Relaxed structures from a DFT study of an adlayer of N(CH3)3 on Al-terminated γ-TiAl(110)

They can include metastable forms and reference structures, such as a clean host or a free molecule. Learned potentials proposed many of the starting structures, and made any amorphous part.

A slab (Al48C9H27N3Ti36), relaxed in rev-vdW-DF2 with the first 48 atoms held:
123
Lattice="12.1905 0 0 -4.0635 11.2331 0 0 0 25" pbc="T T F"
Al 0 1.404 6
Al 4.064 1.404 6
Al 8.127 1.404 6
Al 0 4.212 6
Al 4.064 4.212 6
Al 8.127 4.212 6
Al 0 7.021 6
Al 4.064 7.021 6
Al 8.127 7.021 6
Al 0 9.829 6
Al 4.064 9.829 6
Al 8.127 9.829 6
Ti 2.032 0 7.404
Ti 6.095 0 7.404
Ti 10.159 0 7.404
Ti 2.032 2.808 7.404
Ti 6.095 2.808 7.404
Ti 10.159 2.808 7.404
Ti -2.032 5.617 7.404
Ti 2.032 5.617 7.404
Ti 6.095 5.617 7.404
Ti -2.032 8.425 7.404
Ti 2.032 8.425 7.404
Ti 6.095 8.425 7.404
Al 0 1.404 8.808
Al 4.064 1.404 8.808
Al 8.127 1.404 8.808
Al 0 4.212 8.808
Al 4.064 4.212 8.808
Al 8.127 4.212 8.808
Al 0 7.021 8.808
Al 4.064 7.021 8.808
Al 8.127 7.021 8.808
Al 0 9.829 8.808
Al 4.064 9.829 8.808
Al 8.127 9.829 8.808
Ti 2.032 0 10.212
Ti 6.095 0 10.212
Ti 10.159 0 10.212
Ti 2.032 2.808 10.212
Ti 6.095 2.808 10.212
Ti 10.159 2.808 10.212
Ti -2.032 5.617 10.212
Ti 2.032 5.617 10.212
Ti 6.095 5.617 10.212
Ti -2.032 8.425 10.212
Ti 2.032 8.425 10.212
Ti 6.095 8.425 10.212
Al 0 1.416 11.644
Al 4.055 1.408 11.636
Al 8.134 1.409 11.629
Al 0.011 4.213 11.638
Al 8.132 4.215 11.637
Al 0.006 7.013 11.644
Al 4.051 7.016 11.633
Al 8.133 7.014 11.633
Al -0.002 9.842 11.619
Al 4.062 9.822 11.632
Al 8.127 9.823 11.613
Al 4.054 4.21 11.657
Ti 1.973 0.021 13.049
Ti 6.129 0.004 13.033
Ti 6.096 2.81 13.046
Ti 6.083 5.614 13.049
Ti -2.003 8.427 13.026
Ti 6.098 8.411 13.028
Ti 6.108 11.229 13.027
Ti 2.034 2.81 13.115
Ti 10.168 2.807 13.057
Ti -2.011 5.624 13.059
Ti 2.035 5.613 13.113
Ti 1.99 8.421 13.052
Al 4.055 1.385 14.323
Al 0 4.213 14.33
Al 4.049 7.044 14.327
Al 4.07 9.82 14.346
Al 8.128 9.789 14.292
Al 0.001 9.879 14.288
Al 8.142 1.403 14.356
Al 8.134 4.218 14.367
Al 8.137 7.017 14.352
Al -0.054 1.382 14.537
Al -0.038 7.051 14.535
Al 4.135 4.21 14.556
H 6.244 3.058 16.687
H 6.13 5.516 16.705
H 6.876 10.553 16.723
H 9.909 0.763 16.796
N -0.208 1.165 16.79
N 4.473 4.206 16.803
N -0.168 7.266 16.787
H -2.202 7.842 16.771
H 1.319 8.768 16.842
H -1.045 9.191 16.755
H 1.903 1.146 16.935
H 4.761 2.111 16.938
H 1.933 7.11 16.944
H -2.919 10.781 16.852
H 10.883 2.95 17.002
H -1.4 5.567 16.986
H 4.565 6.315 16.981
H 0.465 3.13 17.112
H 2.644 3.222 17.105
H 2.551 4.999 17.112
H 0.352 5.255 17.1
C 10.837 0.316 17.177
C 5.28 3.04 17.215
C 5.171 5.434 17.235
C -1.245 8.197 17.179
C 1.044 0.555 17.281
C 1.128 7.777 17.279
C -0.385 2.496 17.393
C 3.148 4.138 17.439
C -0.448 5.949 17.383
H 10.789 0.222 18.279
H 5.443 3.058 18.309
H 5.339 5.411 18.329
H -1.303 8.269 18.283
H 1.038 0.494 18.387
H 1.123 7.846 18.384
H -0.442 2.422 18.497
H 3.237 4.138 18.543
H -0.501 6.023 18.487

A slab (Al48C12H36N4Ti36), relaxed in rev-vdW-DF2 with the first 48 atoms held:
136
Lattice="12.1905 0 0 -4.0635 11.2331 0 0 0 25" pbc="T T F"
Al 0 1.404 6
Al 4.064 1.404 6
Al 8.127 1.404 6
Al 0 4.212 6
Al 4.064 4.212 6
Al 8.127 4.212 6
Al 0 7.021 6
Al 4.064 7.021 6
Al 8.127 7.021 6
Al 0 9.829 6
Al 4.064 9.829 6
Al 8.127 9.829 6
Ti 2.032 0 7.404
Ti 6.095 0 7.404
Ti 10.159 0 7.404
Ti 2.032 2.808 7.404
Ti 6.095 2.808 7.404
Ti 10.159 2.808 7.404
Ti -2.032 5.617 7.404
Ti 2.032 5.617 7.404
Ti 6.095 5.617 7.404
Ti -2.032 8.425 7.404
Ti 2.032 8.425 7.404
Ti 6.095 8.425 7.404
Al 0 1.404 8.808
Al 4.064 1.404 8.808
Al 8.127 1.404 8.808
Al 0 4.212 8.808
Al 4.064 4.212 8.808
Al 8.127 4.212 8.808
Al 0 7.021 8.808
Al 4.064 7.021 8.808
Al 8.127 7.021 8.808
Al 0 9.829 8.808
Al 4.064 9.829 8.808
Al 8.127 9.829 8.808
Ti 2.032 0 10.212
Ti 6.095 0 10.212
Ti 10.159 0 10.212
Ti 2.032 2.808 10.212
Ti 6.095 2.808 10.212
Ti 10.159 2.808 10.212
Ti -2.032 5.617 10.212
Ti 2.032 5.617 10.212
Ti 6.095 5.617 10.212
Ti -2.032 8.425 10.212
Ti 2.032 8.425 10.212
Ti 6.095 8.425 10.212
Al -0.003 1.401 11.632
Al 4.068 1.4 11.623
Al 8.131 1.411 11.648
Al 4.065 4.206 11.617
Al 8.141 4.212 11.636
Al -0.014 7.021 11.636
Al 4.062 7.027 11.617
Al -0.004 9.822 11.649
Al 4.059 9.833 11.623
Al 8.13 9.832 11.632
Al -0.007 4.217 11.654
Al 8.134 7.016 11.654
Ti 2.017 2.804 13.022
Ti 6.109 2.795 13.049
Ti 2.038 5.623 13.018
Ti 6.089 5.61 13.018
Ti 2.018 8.439 13.049
Ti 6.11 8.43 13.021
Ti 6.095 0 13.076
Ti 10.123 0.021 13.052
Ti 10.192 2.825 13.1
Ti -2.032 5.617 13.121
Ti -2.065 8.408 13.101
Ti -1.996 11.213 13.052
Al 0.011 1.382 14.327
Al 4.061 1.424 14.314
Al 4.062 4.204 14.312
Al 8.122 4.211 14.314
Al 0.005 7.023 14.314
Al 4.065 7.029 14.312
Al 4.066 9.809 14.313
Al 8.116 9.851 14.327
Al 8.128 1.395 14.516
Al 0.114 4.215 14.539
Al 8.012 7.018 14.539
Al -0.001 9.839 14.516
H 6.327 5.195 16.61
H 1.801 6.038 16.611
H 9.812 2.774 16.663
H 2.736 4.538 16.697
H 5.39 6.694 16.697
H -1.693 8.464 16.657
H 10.323 1.085 16.836
N 8.246 1.386 16.806
N -0.123 9.847 16.808
H -2.2 10.154 16.832
H 6.253 2.099 16.917
H 1.683 2.45 16.859
N 0.654 4.282 16.894
N 7.472 6.952 16.894
H 6.441 8.782 16.859
H 1.868 9.132 16.925
H 5.145 0.328 17.026
H 3.395 0.638 17.009
H 7.504 3.345 16.985
H 0.615 7.886 16.984
H 4.733 10.597 17.009
H 2.982 10.901 17.017
C 1.874 5.069 17.125
H 8.752 5.306 17.129
H -0.626 5.929 17.129
C 6.252 6.163 17.125
C 9.594 1.831 17.184
C -1.473 9.405 17.181
H -0.043 2.323 17.274
C 7.245 2.335 17.327
C 0.874 8.896 17.33
H 8.166 8.912 17.274
C 8.012 0.047 17.366
C 0.863 2.924 17.418
H -1.387 4.352 17.417
H 9.513 6.883 17.416
C 7.261 8.309 17.418
C 0.113 11.185 17.37
C -0.472 4.934 17.572
C 8.598 6.301 17.572
H 2.036 5.22 18.212
H 6.09 6.012 18.212
H 9.674 1.961 18.283
H -1.556 9.274 18.279
H 7.224 2.312 18.435
H 0.89 8.915 18.438
H 8.026 0.078 18.474
H 1.113 2.954 18.499
H 7.011 8.279 18.499
H 0.093 11.153 18.477
H -0.28 5.037 18.66
H 8.406 6.198 18.66

A slab (Al48C12H36N4Ti36), relaxed in rev-vdW-DF2 with the first 48 atoms held:
136
Lattice="12.1905 0 0 -4.0635 11.2331 0 0 0 25" pbc="T T F"
Al 0 1.404 6
Al 4.064 1.404 6
Al 8.127 1.404 6
Al 0 4.212 6
Al 4.064 4.212 6
Al 8.127 4.212 6
Al 0 7.021 6
Al 4.064 7.021 6
Al 8.127 7.021 6
Al 0 9.829 6
Al 4.064 9.829 6
Al 8.127 9.829 6
Ti 2.032 0 7.404
Ti 6.095 0 7.404
Ti 10.159 0 7.404
Ti 2.032 2.808 7.404
Ti 6.095 2.808 7.404
Ti 10.159 2.808 7.404
Ti -2.032 5.617 7.404
Ti 2.032 5.617 7.404
Ti 6.095 5.617 7.404
Ti -2.032 8.425 7.404
Ti 2.032 8.425 7.404
Ti 6.095 8.425 7.404
Al 0 1.404 8.808
Al 4.064 1.404 8.808
Al 8.127 1.404 8.808
Al 0 4.212 8.808
Al 4.064 4.212 8.808
Al 8.127 4.212 8.808
Al 0 7.021 8.808
Al 4.064 7.021 8.808
Al 8.127 7.021 8.808
Al 0 9.829 8.808
Al 4.064 9.829 8.808
Al 8.127 9.829 8.808
Ti 2.032 0 10.212
Ti 6.095 0 10.212
Ti 10.159 0 10.212
Ti 2.032 2.808 10.212
Ti 6.095 2.808 10.212
Ti 10.159 2.808 10.212
Ti -2.032 5.617 10.212
Ti 2.032 5.617 10.212
Ti 6.095 5.617 10.212
Ti -2.032 8.425 10.212
Ti 2.032 8.425 10.212
Ti 6.095 8.425 10.212
Al 0.002 1.396 11.617
Al 4.076 1.404 11.635
Al -0.001 4.221 11.617
Al 8.114 4.213 11.635
Al -0.004 7.025 11.622
Al 4.067 7.021 11.633
Al 8.121 7.015 11.649
Al 0.006 9.834 11.65
Al 4.06 9.829 11.633
Al 8.132 9.825 11.622
Al 8.121 1.411 11.653
Al 4.069 4.205 11.653
Ti 2.018 2.802 13.015
Ti 10.174 2.815 13.015
Ti 2.051 5.621 13.022
Ti 2.011 8.444 13.047
Ti 6.116 8.407 13.046
Ti 6.077 11.23 13.023
Ti 6.132 0.02 13.096
Ti 6.095 2.808 13.124
Ti 6.058 5.597 13.096
Ti 10.141 5.631 13.051
Ti -2.032 8.425 13.083
Ti -2.013 11.218 13.052
Al -0.003 1.391 14.313
Al 4.05 1.403 14.31
Al 0.005 4.226 14.313
Al 8.14 4.213 14.31
Al 0 7.003 14.304
Al 4.06 7.039 14.342
Al 4.068 9.812 14.342
Al 8.127 9.848 14.304
Al 8.245 1.416 14.543
Al 3.946 4.202 14.543
Al 8.108 7.031 14.51
Al 0.019 9.818 14.512
H 10.85 2.003 16.642
H 1.346 3.625 16.643
H 2.447 2.24 16.69
H 9.745 3.384 16.69
H 6.019 6.288 16.742
H 2.121 10.551 16.74
H 4.909 0.546 16.845
H 7.303 5.069 16.849
H 2.173 5.841 16.804
N 7.968 7.058 16.789
N 0.167 9.794 16.793
H 5.965 11.017 16.804
N 8.819 1.497 16.902
N 3.379 4.125 16.896
H -2.16 7.423 16.938
H 1.584 8.241 16.863
H 6.542 8.602 16.862
H 9.582 5.714 16.954
H -0.107 7.7 16.986
H 8.231 9.152 16.975
H -1.898 9.441 16.956
H -1.438 11.148 16.959
C 9.954 2.401 17.137
C 2.243 3.224 17.136
H 4.799 2.613 17.19
H 7.394 3.003 17.196
C 6.985 6.056 17.214
H 3.873 6.155 17.231
H 4.268 10.699 17.242
C 1.157 10.791 17.212
C 9.295 6.709 17.323
C 7.527 8.37 17.292
C 0.603 8.48 17.297
C -1.155 10.153 17.331
C 9.174 0.156 17.388
H 5.408 4.26 17.437
C 3.03 5.467 17.383
H 6.792 1.355 17.451
C 7.646 2.018 17.61
C 4.552 3.6 17.602
H 10.144 2.508 18.225
H 2.056 3.12 18.225
H 6.889 6.04 18.319
H 1.255 10.809 18.317
H 9.291 6.719 18.431
H 7.466 8.359 18.399
H 0.67 8.494 18.403
H -1.145 10.149 18.439
H 9.438 0.185 18.466
H 2.773 5.439 18.462
H 7.843 2.113 18.698
H 4.359 3.51 18.691

A slab (Al48C12H36N4Ti36), relaxed in rev-vdW-DF2 with the first 48 atoms held:
136
Lattice="12.1905 0 0 -4.0635 11.2331 0 0 0 25" pbc="T T F"
Al 0 1.404 6
Al 4.064 1.404 6
Al 8.127 1.404 6
Al 0 4.212 6
Al 4.064 4.212 6
Al 8.127 4.212 6
Al 0 7.021 6
Al 4.064 7.021 6
Al 8.127 7.021 6
Al 0 9.829 6
Al 4.064 9.829 6
Al 8.127 9.829 6
Ti 2.032 0 7.404
Ti 6.095 0 7.404
Ti 10.159 0 7.404
Ti 2.032 2.808 7.404
Ti 6.095 2.808 7.404
Ti 10.159 2.808 7.404
Ti -2.032 5.617 7.404
Ti 2.032 5.617 7.404
Ti 6.095 5.617 7.404
Ti -2.032 8.425 7.404
Ti 2.032 8.425 7.404
Ti 6.095 8.425 7.404
Al 0 1.404 8.808
Al 4.064 1.404 8.808
Al 8.127 1.404 8.808
Al 0 4.212 8.808
Al 4.064 4.212 8.808
Al 8.127 4.212 8.808
Al 0 7.021 8.808
Al 4.064 7.021 8.808
Al 8.127 7.021 8.808
Al 0 9.829 8.808
Al 4.064 9.829 8.808
Al 8.127 9.829 8.808
Ti 2.032 0 10.212
Ti 6.095 0 10.212
Ti 10.159 0 10.212
Ti 2.032 2.808 10.212
Ti 6.095 2.808 10.212
Ti 10.159 2.808 10.212
Ti -2.032 5.617 10.212
Ti 2.032 5.617 10.212
Ti 6.095 5.617 10.212
Ti -2.032 8.425 10.212
Ti 2.032 8.425 10.212
Ti 6.095 8.425 10.212
Al -0.004 1.404 11.633
Al 4.068 1.4 11.622
Al 8.133 1.41 11.65
Al 4.065 4.204 11.617
Al 8.139 4.212 11.635
Al -0.012 7.021 11.635
Al 4.062 7.029 11.617
Al -0.006 9.824 11.65
Al 4.059 9.833 11.622
Al 8.131 9.829 11.633
Al -0.006 4.22 11.653
Al 8.133 7.013 11.653
Ti 10.138 0.018 13.046
Ti 2.013 2.804 13.023
Ti 2.047 5.623 13.015
Ti 6.08 5.61 13.015
Ti 6.114 8.429 13.022
Ti -2.011 11.214 13.046
Ti 6.095 0 13.083
Ti 6.113 2.794 13.051
Ti 10.197 2.828 13.096
Ti -2.032 5.616 13.125
Ti -2.069 8.405 13.096
Ti 2.013 8.44 13.051
Al 0.004 1.387 14.342
Al 4.063 1.422 14.304
Al 4.059 4.199 14.314
Al 8.113 4.211 14.31
Al 0.014 7.022 14.31
Al 4.068 7.034 14.314
Al 4.064 9.811 14.304
Al 8.123 9.846 14.342
Al 8.145 1.394 14.51
Al 0.118 4.223 14.543
Al 8.009 7.009 14.543
Al -0.019 9.84 14.511
H 2.722 4.791 16.648
H 5.406 6.414 16.637
H 10.233 2.151 16.737
H 6.518 5.038 16.695
H 1.627 6.182 16.687
H -2.123 9.122 16.743
N 8.29 1.368 16.79
H 1.885 2.581 16.809
H -0.856 7.885 16.839
H 6.216 8.638 16.8
N -0.164 9.866 16.792
H 2.489 0.191 16.869
H 6.231 0.988 16.947
H 8.943 3.361 16.852
N 0.685 4.302 16.897
N 7.434 6.93 16.901
H 1.905 10.204 16.949
H 5.66 11.063 16.857
H 4.183 0.725 16.983
H 6.667 2.701 16.956
H 1.433 8.501 16.956
H 3.974 10.505 16.979
C 1.825 5.198 17.137
C 6.303 6.022 17.136
H 0.183 2.274 17.235
C 9.268 2.376 17.213
H 8.867 5.432 17.198
H -0.728 5.82 17.188
C -1.159 8.874 17.211
H 7.913 8.965 17.235
C 8.74 0.058 17.291
C 6.963 1.709 17.327
C 1.158 9.498 17.328
C -0.591 11.181 17.298
C 1.029 2.959 17.387
H -1.346 4.177 17.435
C 7.073 8.27 17.384
H 9.458 7.084 17.456
C -0.487 4.832 17.601
C 8.608 6.415 17.612
H 2.011 5.306 18.226
H 6.11 5.919 18.224
H 9.368 2.389 18.317
H -1.254 8.853 18.316
H 8.806 0.07 18.398
H 6.97 1.702 18.435
H 1.15 9.503 18.436
H -0.652 11.168 18.405
H 1.285 2.988 18.466
H 6.811 8.243 18.462
H -0.295 4.921 18.69
H 8.408 6.319 18.699
